Relaxed surfaces of IrTh3O4H4 (Amm2)

Miller indices refer to the conventional cell with roughly a = 9.3 Å, b = 5.6 Å, c = 5.6 Å. A slab's termination, or an adsorbate's site, needn't be the most stable one. Unless it was free, the lattice is the bulk crystal's, which may come from another functional.

A (100) slab (16 H, 4 Ir, 16 O and 12 Th atoms), relaxed in r2SCAN+rVV10:
48
Lattice="3.9289 0 0 0.0015 7.8578 0 0 0 34.1707" pbc="T T F"
H 1.98 3.975 8.028
H 0.015 2.29 8.071
H 0.016 5.66 8.072
Ir 0.016 3.975 8.2
H 1.981 0.046 8.482
Th 1.98 2.106 9.639
Th 1.981 5.845 9.64
O 1.98 0.046 11.018
O 0.015 1.986 11.009
O 0.016 5.963 11.01
O 1.98 3.975 11.139
Th 0.015 0.046 12.38
Th 0.016 3.975 12.43
O 1.98 0.045 13.827
O 0.015 2.012 13.818
O 0.016 5.937 13.823
O 1.98 3.975 13.869
Th 1.981 1.997 15.173
Th 1.982 5.952 15.174
H 0.011 0.049 15.422
H 0.007 3.966 15.445
H 1.895 0.045 17.074
Ir 0.027 0.058 17.067
H 0.008 2.075 17.082
Ir 0.021 3.968 17.092
H 1.897 3.968 17.085
H 0.007 5.809 17.082
H 0.01 0.047 18.713
H 0.008 3.966 18.737
Th 1.981 2.01 18.987
Th 1.982 5.935 18.986
O 1.98 0.043 20.295
O 0.016 2.003 20.341
O 1.98 3.973 20.329
O 0.016 5.942 20.337
Th 0.016 0.043 21.735
Th 0.016 3.973 21.776
O 1.98 0.044 23.022
O 1.981 3.972 23.14
O 0.017 5.913 23.148
O 0.016 2.033 23.151
Th 1.98 1.914 24.521
Th 1.981 6.031 24.521
H 1.979 3.972 25.677
Ir 0.015 0.042 25.959
H 1.98 0.042 26.13
H 0.016 1.727 26.087
H 0.017 6.214 26.088

A (100) slab (8 H, 2 Ir, 8 O and 6 Th atoms), relaxed in r2SCAN+rVV10 with the first 12 atoms held:
24
Lattice="3.9289 0 0 -0.0007 3.9289 0 0 0 33.9393" pbc="T T F"
Th 1.972 1.957 13.332
H 0.013 3.915 13.563
Ir 0 0 15.209
H 0.017 1.883 15.209
H 2.045 3.911 15.209
H 0.013 3.915 16.854
Th 1.972 1.957 17.085
O 0.008 1.956 18.453
O 1.973 3.92 18.453
Th 0.008 3.92 19.846
O 0.008 1.956 21.24
O 1.973 3.92 21.24
Th 1.972 1.957 7.854
O 0.008 1.957 9.17
O 1.972 3.921 9.17
Th 0.007 3.921 10.576
O 0.008 1.956 11.962
O 1.972 3.921 11.962
Th 1.972 1.956 22.673
H 0.006 3.922 22.7
Ir 0.008 3.921 24.376
H 0.007 1.955 24.455
H 1.973 3.921 24.455
H 0.008 3.92 25.997

A (211) slab (16 H, 4 Ir, 16 O and 12 Th atoms), relaxed in r2SCAN+rVV10 with the first 20 atoms held:
48
Lattice="3.9289 0 0 0.0015 12.1564 0 0 0 27.1245" pbc="T T F"
O 1.956 2.47 11.351
O 3.921 5.866 11.653
Th 1.957 0.157 11.965
Ir 0.001 9.617 12.245
Th 3.92 3.533 12.251
H 1.884 9.605 12.258
Th 1.957 6.91 12.536
O 3.92 1.2 12.85
O 1.956 4.596 13.152
H 3.916 10.863 13.319
H 3.912 8.294 13.806
H 3.915 5.813 14.19
O 1.956 12.087 14.348
O 3.92 3.326 14.651
Th 1.957 9.774 14.962
Th 3.919 0.993 15.249
Ir 3.929 7.077 15.242
H 1.883 7.066 15.256
Th 1.957 4.371 15.534
O 3.921 10.817 15.847
H 3.918 1.423 8.052
H 3.902 10.963 8.249
O 1.956 4.992 8.459
O 3.923 8.4 8.707
Th 1.955 2.706 9.056
H 1.949 0.065 9.291
Ir 3.905 0.119 9.316
Th 3.921 6.103 9.271
Th 1.96 9.449 9.522
O 3.92 3.743 9.844
O 1.957 7.158 10.179
H 3.918 1.351 10.379
H 3.912 11.068 10.58
H 3.916 8.357 11.192
O 1.955 2.012 16.15
H 3.914 8.345 16.291
H 3.913 5.852 16.672
H 3.918 3.143 17.119
O 1.956 9.538 17.339
O 3.921 0.81 17.669
Ir 3.914 4.492 18.018
Th 1.958 7.274 18.038
H 1.945 4.506 18.121
Th 3.921 10.625 18.238
Th 1.956 1.873 18.432
O 3.921 8.318 18.832
O 1.957 11.728 19.044
H 3.914 5.794 19.106

A (311) slab (20 H, 5 Ir, 20 O and 15 Th atoms), relaxed in r2SCAN+rVV10 with the first 18 atoms held:
60
Lattice="3.9289 0 0 0.0022 14.9986 0 0 0 27.6539" pbc="T T F"
Th 1.957 0.377 12.289
O 1.958 12.985 12.429
Ir 0.001 3.088 12.544
H 1.884 3.074 12.555
O 1.957 8.175 12.669
Th 1.958 5.786 12.809
O 3.922 11.441 13.644
H 3.917 13.97 13.689
H 3.912 1.48 13.809
H 3.916 4.094 13.846
Th 3.922 9.036 13.764
O 3.921 6.631 13.884
Th 1.959 12.288 14.718
O 1.957 9.898 14.859
Ir 0 0 14.974
H 1.885 14.985 14.985
O 1.956 5.087 15.099
Th 1.957 2.699 15.238
O 1.958 14.388 7.963
Th 1.958 12.083 8.051
H 1.955 9.765 8.248
O 3.921 2.633 8.829
H 3.906 5.205 8.838
Th 3.921 0.301 8.945
O 3.923 12.796 9.012
H 3.92 7.67 9.182
Th 1.958 3.5 9.833
O 1.957 1.143 10.052
H 1.952 6.19 10.14
Ir 3.91 6.222 10.175
O 1.958 11.29 10.228
Th 1.956 8.805 10.346
H 3.913 4.802 11.179
O 3.923 14.541 11.167
H 3.916 2.067 11.261
O 3.921 9.715 11.363
Th 3.922 12.108 11.361
H 3.92 7.224 11.467
H 3.922 10.914 16.041
O 3.921 8.381 16.06
H 3.915 13.58 16.108
Th 3.921 5.99 16.175
H 3.914 1.016 16.268
O 3.921 3.527 16.333
O 1.957 6.808 17.222
Th 1.957 9.255 17.241
Ir 3.921 12.088 17.171
H 1.955 12.009 17.287
O 1.956 1.983 17.503
Th 1.959 14.683 17.809
O 3.921 5.257 18.457
Th 3.921 2.907 18.627
H 3.921 13.062 18.551
H 3.921 9.8 18.655
O 3.92 0.522 18.781
Th 1.957 6.199 19.422
O 1.956 3.757 19.63
Ir 3.921 8.415 19.605
H 1.956 8.577 19.694
H 3.921 7.16 20.803
